Relaxed structures from a DFT study of these cases:
- an O vacancy with added H near the interface of orthorhombic Hf0.5Zr0.5O2(100) on amorphous SiO2
- an O vacancy near the interface of orthorhombic Hf0.5Zr0.5O2(100) on amorphous SiO2

They can include metastable forms and reference structures, such as a clean host or a free molecule. Learned potentials proposed many of the starting structures, and made any amorphous part.

A periodic cell (Hf25O174Si37Zr25), relaxed in r2SCAN:
261
Lattice="11.3069 0 0 0.0483 11.343 0 0 0 25.8547" pbc="T T T"
O 11.205 10.232 0.036
O 6.757 1.011 0.149
O 2.887 5.971 0.126
O 4.962 7.617 0.21
O 7.282 8.801 0.24
O 9.325 1.824 0.265
O 0.365 6.739 0.298
O 4.885 4.06 0.407
O 2.463 10.883 0.376
Zr 9.14 4.066 0.937
Zr 2.441 1.8 0.956
Hf 1.113 4.939 0.96
Hf 3.568 9.252 1.045
Zr 11.308 8.559 1.181
Zr 4.654 5.801 1.269
Zr 6.853 10.645 1.279
Hf 10.481 0.566 1.442
Hf 5.932 2.723 1.355
Hf 8.244 7.346 1.379
O 8.821 10.694 1.738
O 4.271 1.539 1.783
O 10.945 3.629 1.83
O 6.613 6.133 1.833
O 1.875 8.399 1.875
O 7.714 3.262 2.423
O 5.327 10.042 2.408
O 0.955 1.035 2.486
O 2.053 3.351 2.457
O 9.926 7.872 2.543
O 3.221 5.53 2.641
O 8.923 5.552 2.56
O 4.178 7.861 2.631
O 6.508 0.969 2.743
O 11.054 10.185 2.696
O 0.723 6.074 2.92
O 7.497 8.635 2.936
O 5.312 3.958 3.009
O 9.81 1.566 3.117
O 3.02 10.675 3.061
Zr 4.615 0.46 3.626
Zr 0.293 2.79 3.63
Zr 7.084 5.053 3.629
Zr 2.446 7.29 3.612
Zr 9.288 9.639 3.716
Hf 5.658 8.55 3.944
Hf 7.975 1.753 4.021
Hf 3.453 4.022 4.012
Hf 10.33 6.243 4.003
Hf 1.263 10.837 4.008
O 5.837 6.48 4.433
O 3.512 1.928 4.486
O 10.359 4.175 4.512
O 1.256 8.744 4.498
O 8.11 11.041 4.523
O 9.601 8.03 5.03
O 5.075 10.291 5.043
O 0.521 1.238 5.099
O 7.324 3.49 5.054
O 2.784 5.761 5.109
O 1.706 3.505 5.237
O 8.493 5.756 5.172
O 3.951 8.043 5.231
O 6.203 1.231 5.335
O 10.727 10.331 5.304
O 6.988 8.761 5.621
O 4.708 4.185 5.716
O 0.207 6.459 5.714
O 9.184 1.927 5.778
O 2.466 11.035 5.754
Zr 4.61 6.298 6.247
Zr 2.334 1.755 6.321
Zr 9.138 4.005 6.282
Zr 0.095 8.585 6.294
Zr 6.886 10.826 6.282
Hf 8.15 7.36 6.527
Hf 3.655 9.641 6.617
Hf 10.387 0.556 6.687
Hf 5.887 2.81 6.656
Hf 1.407 5.088 6.653
O 6.465 6.141 7.049
O 1.956 8.48 7.12
O 4.167 1.666 7.22
O 10.989 3.93 7.172
O 8.697 10.75 7.203
O 9.906 7.887 7.603
O 0.866 1.07 7.739
O 7.651 3.375 7.717
O 3.208 5.595 7.688
O 5.425 10.183 7.674
O 8.82 5.615 7.774
O 4.317 7.934 7.804
O 2.031 3.341 7.925
O 11.053 10.161 7.906
O 6.567 1.086 7.985
O 7.507 8.449 8.207
O 9.79 1.742 8.438
O 5.302 3.876 8.423
O 0.823 6.222 8.353
O 3.064 10.717 8.426
Zr 6.985 5.194 8.886
Zr 2.581 7.408 8.875
Zr 4.811 0.546 9.017
Zr 0.186 2.824 8.952
Zr 9.139 9.631 8.952
Hf 10.237 6.333 9.096
Hf 5.716 8.642 9.227
Hf 3.509 4.009 9.288
Hf 1.218 10.802 9.265
Hf 7.899 1.919 9.376
O 5.665 6.558 9.581
O 1.299 8.75 9.686
O 10.376 4.314 9.808
O 3.539 1.893 9.975
O 8.462 11.328 9.976
O 2.806 5.772 10.23
O 9.677 8.011 10.164
O 8.466 5.934 10.307
O 5.212 10.352 10.301
O 0.502 1.213 10.425
O 7.317 3.698 10.414
O 1.687 3.491 10.547
O 3.918 8.125 10.525
O 10.737 10.26 10.453
O 6.196 1.41 10.624
O 7.325 9.04 10.598
O 0.061 6.456 11.014
O 4.638 4.208 11.082
O 9.171 2.271 11.185
O 2.375 10.897 11.165
Zr 0.1 8.506 11.397
Zr 2.301 1.573 11.513
Zr 9.075 4.333 11.494
Zr 4.65 6.37 11.532
Hf 9.849 0.419 11.551
Hf 1.401 5.174 11.607
Hf 8.135 7.581 11.799
O 6.529 6.341 11.914
Zr 6.693 10.678 11.883
Hf 5.995 3.032 12.115
Hf 3.35 9.379 12.348
O 10.989 4.016 12.429
O 1.737 8.227 12.362
O 8.364 11.227 12.616
O 9.79 8.638 12.757
O 2.816 5.922 12.865
O 8.959 5.968 12.944
O 3.453 1.218 13.085
O 4.637 7.812 13.078
O 7.033 8.743 13.088
O 4.996 10.494 13.109
O 6.073 1.301 13.199
O 7.505 4.016 13.176
O 10.858 10.965 13.163
O 1.954 3.402 13.296
O 4.673 3.547 13.603
Si 0.42 3.859 13.846
Si 4.756 0.599 13.854
Si 7.844 5.418 14.046
Si 10.242 9.685 13.971
O 0.726 5.418 14.247
Si 5.964 7.996 14.176
O 2.661 9.883 14.159
Si 3.302 3.561 14.389
Si 2.261 6.089 14.423
O 6.69 6.468 14.425
O 11.099 2.693 14.691
O 0.193 8.958 14.685
O 9.082 9.77 15.105
O 3.1 4.962 15.196
O 2.242 7.464 15.187
Si 1.75 9.023 15.151
O 8.689 5.121 15.409
O 4.727 0.722 15.474
O 2.883 2.448 15.492
O 5.605 8.7 15.484
O 0.355 0.394 15.962
Si 11.07 1.875 16.1
Si 4.08 1.88 16.425
O 9.473 7.483 16.397
O 9.509 1.755 16.481
O 5.053 3.183 16.588
Si 9.129 9.071 16.584
Si 9.353 5.899 16.683
O 1.675 9.606 16.678
O 10.761 5.141 17.012
Si 0.478 10.595 17.137
O 0.557 2.793 17.168
O 10.373 9.811 17.347
O 7.496 3.134 17.367
O 7.762 9.254 17.442
Si 8.738 2.238 17.816
Si 6.03 3.612 17.803
O 3.617 1.458 17.921
Si 11.094 3.922 18.048
O 8.571 5.66 18.058
O 6.046 5.187 18.191
O 0.71 0.092 18.499
O 8.224 0.944 18.611
O 9.783 3.164 18.657
Si 7.013 8.984 18.864
Si 7.297 5.882 18.996
O 5.566 2.744 19.087
O 0.719 4.401 19.25
O 5.408 9.113 19.189
O 7.267 7.45 19.287
Si 4.241 1.865 19.381
O 1.339 6.937 19.679
O 7.717 10.028 19.895
Si 8.445 0.09 19.962
O 0.588 9.401 19.991
Si 0.294 10.972 19.982
O 4.686 0.533 20.15
O 10.046 11.198 20.219
Si 1.197 5.466 20.338
O 3.297 2.673 20.438
O 7.474 5.114 20.408
O 3.08 8.789 20.499
Si 1.551 8.274 20.571
Si 4.692 8.833 20.628
O 2.642 5.11 20.936
O 1.013 0.435 21.137
O 7.934 0.986 21.182
O 5.093 4.385 21.229
O 5.196 7.462 21.339
Si 3.582 3.927 21.458
O 0.186 5.538 21.608
Si 4.702 0.177 21.734
Si 6.605 4.653 21.688
O 5.111 9.958 21.729
O 0.999 7.978 22.075
O 7.249 3.305 22.279
O 3.275 0.407 22.399
Si 7.238 1.706 22.409
O 5.742 1.111 22.547
Si 1.703 0.642 22.567
O 6.531 5.803 22.829
Si 0.442 6.624 22.794
Si 5.477 7.034 22.876
O 3.383 3.682 23.055
O 1.41 2.12 23.165
O 4.106 6.667 23.637
O 10.399 6.718 23.669
O 6.179 8.232 23.733
O 1.232 10.905 23.675
O 8.099 1.389 23.753
O 1.625 6.217 23.805
Si 2.528 2.832 24.142
Si 2.834 6.92 24.637
O 3.33 1.708 24.969
O 2.671 8.446 25.153
Si 5.896 8.655 25.245
Si 7.944 1.857 25.268
Si 10.21 6.395 25.26
Si 1.154 11.067 25.264
O 1.89 3.55 25.505
O 10.713 4.751 25.526
O 7.452 3.356 25.643
O 5.222 10.075 25.644
O 0.611 1.19 25.802
O 8.662 5.846 25.802
O 9.701 7.941 25.847
